Relaxed structures: Immm Nb3B4(001) on Pm-3m CsPbCl3(110)

12 cells of Nb3B4(001) on 3 of CsPbCl3(110), with [100] along [1-11]; the film is strained by +4.4% and +3.4% in the plane and −1.7% along its normal. The learned potential PET-MAD placed the film on the substrate, for up to three pairs of terminations. DFT then relaxed up to 6 Å on each side of the interface, with the rest of the substrate held and the rest of the film rigid, and the same atoms of each slab alone.

The interface (96 B, 45 Cl, 15 Cs, 72 Nb and 15 Pb atoms), relaxed in r2SCAN+rVV10:
243
Lattice="5.6251 7.9551 0 -11.2503 7.9551 0 0 0 46.08" pbc="T T F"
Cl -8.445 6.743 6.827
Cl -2.82 6.743 6.827
Cl 2.805 6.743 6.827
Pb -2.821 4.307 7.92
Pb 2.804 4.307 7.92
Pb -2.821 12.262 7.92
Cs -0.005 0.031 8.428
Cl -5.628 4.157 8.353
Cl -0.002 4.157 8.353
Cs -5.63 7.986 8.428
Cs -0.005 7.986 8.428
Cl -5.628 12.113 8.353
Cl -8.446 9.808 9.839
Cl -2.82 9.808 9.839
Cl 2.805 9.808 9.839
Cl -2.81 5.548 10.304
Cl 2.815 5.548 10.304
Cl -2.81 13.504 10.304
Cl 0 0 11.982
Cs -5.625 3.978 11.982
Cs 0 3.978 11.982
Pb -8.438 7.955 11.982
Cl -5.625 7.955 11.982
Pb -2.813 7.955 11.982
Cl 0 7.955 11.982
Pb 2.813 7.955 11.982
Cs -5.625 11.933 11.982
Cl -2.813 1.989 13.971
Cl -8.438 5.966 13.971
Cl -2.813 5.966 13.971
Cl 2.813 5.966 13.971
Cl -8.438 9.944 13.971
Cl -2.813 9.944 13.971
Cs 0 0 15.96
Cl -5.625 3.978 15.96
Pb -2.813 3.978 15.96
Cl 0 3.978 15.96
Pb 2.813 3.978 15.96
Cs -5.625 7.955 15.96
Cs 0 7.955 15.96
Cl -5.625 11.933 15.96
Pb -2.813 11.933 15.96
Cl -2.813 1.989 17.948
Cl -8.438 5.966 17.948
Cl -2.813 5.966 17.948
Cl 2.813 5.966 17.948
Cl -8.438 9.944 17.948
Cl -2.813 9.944 17.948
Cl 0 0 19.937
Cs -5.625 3.978 19.937
Cs 0 3.978 19.937
Pb -8.438 7.955 19.937
Cl -5.625 7.955 19.937
Pb -2.813 7.955 19.937
Cl 0 7.955 19.937
Pb 2.813 7.955 19.937
Cs -5.625 11.933 19.937
Cl -2.882 5.689 21.643
Cl 2.904 5.701 21.701
Cl -2.928 13.814 21.824
Cl 2.773 9.648 22.273
Cl -2.792 9.703 22.3
Cl -8.316 9.74 22.352
Cs -0.002 7.08 23.015
Cs -5.391 7.695 23.188
Cs 5.542 7.846 23.255
Pb -3.92 11.255 25.028
Pb -8.731 10.646 25.162
Cl 0.295 4.406 25.255
Cl -2.548 6.403 25.326
Cl 2.478 6.963 25.321
Cl -6.05 13.129 25.321
Cl -6.846 5.688 25.373
Cl -0.679 9.24 25.359
Pb -2.845 2.64 25.525
Nb -0.425 3.046 27.336
Nb 1.458 5.637 27.263
Nb -1.454 7.675 27.292
Nb -6.95 11.645 27.316
Nb -3.218 5.031 27.368
Nb -6.074 6.915 27.411
Nb 3.226 8.229 27.367
Nb -8.954 8.896 27.442
Nb -4.239 9.575 27.441
Nb 0.439 10.22 27.38
Nb -2.26 12.284 27.357
Nb -5.163 14.229 27.402
B -0.033 0.651 28.064
B -2.806 2.655 28.102
B 1.913 3.322 28.073
B -5.53 4.591 28.114
B -0.915 5.325 28.108
B 3.751 5.948 28.138
B -8.461 6.624 28.12
B -3.772 7.305 28.113
B 0.924 7.943 28.105
B -6.572 9.265 28.085
B -1.915 9.965 28.139
B -4.637 11.914 28.102
B 0.005 6.631 28.944
B 0.929 1.997 28.978
B -1.857 3.974 28.979
B 2.823 4.631 28.958
B -4.66 5.954 29.005
B 4.692 7.295 28.992
B -7.473 7.942 28.993
B -2.789 8.613 29.005
B 1.887 9.281 28.985
B -5.621 10.603 28.985
B -0.913 11.263 29.008
B -3.732 13.243 28.974
Nb -1.393 1.653 29.917
Nb -4.197 3.643 29.933
Nb 0.473 4.31 29.89
Nb -6.984 5.615 29.893
Nb -2.316 6.292 29.907
Nb 2.343 6.967 29.902
Nb -9.848 7.648 29.915
Nb -5.146 8.306 29.924
Nb -0.457 8.949 29.905
Nb -7.969 10.278 29.892
Nb -3.274 10.943 29.913
Nb -6.075 12.916 29.889
B 0.938 1.996 30.79
B -1.859 3.977 30.787
B 2.819 4.637 30.786
B -4.668 5.96 30.804
B 0.013 6.626 30.785
B 4.696 7.298 30.799
B -7.485 7.958 30.8
B -2.796 8.615 30.805
B 1.887 9.281 30.793
B -5.623 10.61 30.797
B -0.92 11.268 30.804
B -3.734 13.253 30.795
B 1.884 3.317 31.746
B -0.921 5.303 31.745
B 3.76 5.963 31.748
B 0.004 0.668 31.759
B -2.795 2.648 31.754
B -5.611 4.637 31.766
B -8.424 6.625 31.753
B -3.735 7.292 31.761
B 0.945 7.953 31.751
B -6.557 9.287 31.759
B -1.861 9.944 31.762
B -4.679 11.933 31.76
Nb -0.457 2.983 32.451
Nb -3.269 4.972 32.451
Nb 1.418 5.635 32.451
Nb -6.082 6.96 32.451
Nb -1.394 7.623 32.451
Nb 3.293 8.286 32.451
Nb -8.894 8.949 32.451
Nb -4.207 9.612 32.451
Nb 0.481 10.275 32.451
Nb -7.019 11.601 32.451
Nb -2.332 12.264 32.451
Nb -5.144 14.253 32.451
Nb 0.011 0.662 34.275
Nb -2.802 2.651 34.275
Nb 1.886 3.314 34.275
Nb -5.614 4.64 34.275
Nb -0.927 5.303 34.275
Nb 3.761 5.966 34.275
Nb -8.427 6.629 34.275
Nb -3.739 7.292 34.275
Nb 0.948 7.954 34.275
Nb -6.552 9.28 34.275
Nb -1.864 9.943 34.275
Nb -4.677 11.932 34.275
B -0.458 2.981 34.966
B -3.271 4.97 34.966
B 1.417 5.633 34.966
B -6.083 6.959 34.966
B -1.396 7.622 34.966
B 3.292 8.284 34.966
B -8.896 8.947 34.966
B -4.208 9.61 34.966
B 0.479 10.273 34.966
B -7.021 11.599 34.966
B -2.333 12.262 34.966
B -5.146 14.251 34.966
B -1.397 1.655 35.916
B -4.209 3.643 35.916
B 0.478 4.306 35.916
B -7.022 5.632 35.916
B -2.334 6.295 35.916
B 2.354 6.958 35.916
B -9.834 7.621 35.916
B -5.147 8.284 35.916
B -0.459 8.947 35.916
B -7.959 10.273 35.916
B -3.272 10.936 35.916
B -6.084 12.924 35.916
Nb 0.949 1.986 36.82
Nb -1.863 3.975 36.82
Nb 2.824 4.638 36.82
Nb -4.676 5.963 36.82
Nb 0.012 6.627 36.82
Nb 4.699 7.289 36.82
Nb -7.489 7.952 36.82
Nb -2.801 8.615 36.82
Nb 1.887 9.278 36.82
Nb -5.614 10.604 36.82
Nb -0.926 11.267 36.82
Nb -3.738 13.256 36.82
B -1.396 1.655 37.689
B -4.208 3.643 37.689
B 0.479 4.306 37.689
B -7.021 5.632 37.689
B -2.333 6.295 37.689
B 2.354 6.958 37.689
B -9.834 7.621 37.689
B -5.146 8.284 37.689
B -0.458 8.947 37.689
B -7.959 10.273 37.689
B -3.271 10.936 37.689
B -6.083 12.924 37.689
B -0.458 2.98 38.617
B -3.27 4.969 38.617
B 1.417 5.632 38.617
B -6.083 6.958 38.617
B -1.395 7.621 38.617
B 3.293 8.284 38.617
B -8.895 8.947 38.617
B -4.208 9.61 38.617
B 0.48 10.273 38.617
B -7.02 11.598 38.617
B -2.333 12.261 38.617
B -5.145 14.25 38.617
Nb 0.009 0.66 39.276
Nb -2.803 2.649 39.276
Nb 1.885 3.312 39.276
Nb -5.616 4.638 39.276
Nb -0.928 5.3 39.276
Nb 3.76 5.963 39.276
Nb -8.428 6.626 39.276
Nb -3.741 7.289 39.276
Nb 0.947 7.952 39.276
Nb -6.553 9.278 39.276
Nb -1.866 9.941 39.276
Nb -4.678 11.93 39.276

The strained slab of Immm Nb3B4(001) alone (96 B and 72 Nb atoms), relaxed in r2SCAN+rVV10:
168
Lattice="5.6251 7.9551 0 -11.2503 7.9551 0 0 0 25.6" pbc="T T F"
Nb -0.46 2.997 6.89
Nb -3.272 4.985 6.89
Nb 1.415 5.648 6.89
Nb -6.085 6.974 6.89
Nb -1.397 7.637 6.89
Nb 3.29 8.3 6.89
Nb -8.897 8.963 6.89
Nb -4.21 9.626 6.89
Nb 0.478 10.289 6.89
Nb -7.022 11.615 6.89
Nb -2.335 12.278 6.89
Nb -5.147 14.266 6.89
B 0.009 0.676 7.51
B -2.803 2.665 7.51
B 1.884 3.328 7.51
B -5.616 4.654 7.51
B -0.928 5.317 7.51
B 3.759 5.98 7.51
B -8.429 6.643 7.51
B -3.741 7.306 7.51
B 0.947 7.969 7.51
B -6.554 9.294 7.51
B -1.866 9.957 7.51
B -4.678 11.946 7.51
B 0.947 2.002 8.428
B -1.866 3.991 8.429
B 2.822 4.654 8.428
B -4.678 5.98 8.428
B 0.009 6.643 8.429
B 4.697 7.306 8.428
B -7.491 7.969 8.429
B -2.803 8.632 8.428
B 1.884 9.295 8.429
B -5.616 10.62 8.429
B -0.928 11.283 8.428
B -3.741 13.272 8.429
Nb -1.397 1.671 9.349
Nb -4.21 3.66 9.349
Nb 0.478 4.323 9.349
Nb -7.022 5.649 9.349
Nb -2.335 6.312 9.349
Nb 2.353 6.975 9.349
Nb -9.835 7.638 9.349
Nb -5.147 8.3 9.349
Nb -0.459 8.963 9.349
Nb -7.96 10.289 9.349
Nb -3.272 10.952 9.349
Nb -6.085 12.941 9.349
B 0.947 2.002 10.242
B -1.866 3.991 10.242
B 2.822 4.654 10.242
B -4.678 5.98 10.242
B 0.009 6.643 10.242
B 4.697 7.306 10.242
B -7.491 7.969 10.243
B -2.803 8.632 10.242
B 1.884 9.295 10.242
B -5.616 10.621 10.242
B -0.928 11.284 10.242
B -3.741 13.272 10.242
B 0.009 0.677 11.198
B -2.803 2.665 11.198
B 1.884 3.328 11.198
B -5.616 4.654 11.198
B -0.928 5.317 11.198
B 3.759 5.98 11.198
B -8.428 6.643 11.198
B -3.741 7.306 11.198
B 0.947 7.969 11.198
B -6.553 9.295 11.198
B -1.866 9.958 11.198
B -4.678 11.947 11.198
Nb -0.459 2.997 11.888
Nb -3.272 4.986 11.888
Nb 1.416 5.649 11.888
Nb -6.085 6.974 11.888
Nb -1.397 7.638 11.888
Nb 3.291 8.3 11.888
Nb -8.897 8.963 11.888
Nb -4.21 9.626 11.888
Nb 0.478 10.289 11.888
Nb -7.022 11.615 11.888
Nb -2.334 12.278 11.888
Nb -5.147 14.267 11.888
Nb 0.008 0.676 13.712
Nb -2.804 2.665 13.712
Nb 1.883 3.328 13.712
Nb -5.617 4.654 13.712
Nb -0.929 5.317 13.712
Nb 3.758 5.98 13.712
Nb -8.43 6.643 13.712
Nb -3.742 7.306 13.712
Nb 0.946 7.969 13.712
Nb -6.554 9.294 13.712
Nb -1.867 9.957 13.712
Nb -4.679 11.946 13.712
B -0.461 2.995 14.403
B -3.273 4.984 14.403
B 1.414 5.647 14.403
B -6.086 6.973 14.403
B -1.398 7.636 14.403
B 3.289 8.299 14.403
B -8.898 8.961 14.403
B -4.211 9.624 14.403
B 0.477 10.287 14.403
B -7.023 11.613 14.403
B -2.336 12.276 14.403
B -5.148 14.265 14.403
B -1.399 1.669 15.353
B -4.212 3.658 15.353
B 0.476 4.321 15.353
B -7.024 5.646 15.353
B -2.337 6.309 15.353
B 2.351 6.972 15.353
B -9.837 7.635 15.353
B -5.149 8.298 15.353
B -0.462 8.961 15.353
B -7.962 10.287 15.353
B -3.274 10.95 15.353
B -6.087 12.939 15.353
Nb 0.947 2 16.257
Nb -1.866 3.989 16.257
Nb 2.821 4.652 16.257
Nb -4.679 5.978 16.257
Nb 0.009 6.641 16.257
Nb 4.697 7.304 16.257
Nb -7.491 7.966 16.257
Nb -2.804 8.629 16.257
Nb 1.884 9.292 16.257
Nb -5.616 10.618 16.257
Nb -0.929 11.281 16.257
Nb -3.741 13.27 16.257
B -1.399 1.669 17.126
B -4.211 3.658 17.126
B 0.476 4.321 17.126
B -7.024 5.646 17.126
B -2.336 6.309 17.126
B 2.352 6.972 17.126
B -9.836 7.635 17.126
B -5.149 8.298 17.126
B -0.461 8.961 17.126
B -7.961 10.287 17.126
B -3.274 10.95 17.126
B -6.086 12.939 17.126
B -0.46 2.994 18.054
B -3.273 4.983 18.054
B 1.415 5.646 18.054
B -6.085 6.972 18.054
B -1.398 7.635 18.054
B 3.29 8.298 18.054
B -8.898 8.961 18.054
B -4.21 9.624 18.054
B 0.477 10.287 18.054
B -7.023 11.613 18.054
B -2.335 12.275 18.054
B -5.148 14.264 18.054
Nb 0.007 0.674 18.713
Nb -2.806 2.663 18.713
Nb 1.882 3.326 18.713
Nb -5.618 4.652 18.713
Nb -0.931 5.315 18.713
Nb 3.757 5.978 18.713
Nb -8.431 6.641 18.713
Nb -3.743 7.303 18.713
Nb 0.944 7.966 18.713
Nb -6.556 9.292 18.713
Nb -1.868 9.955 18.713
Nb -4.681 11.944 18.713
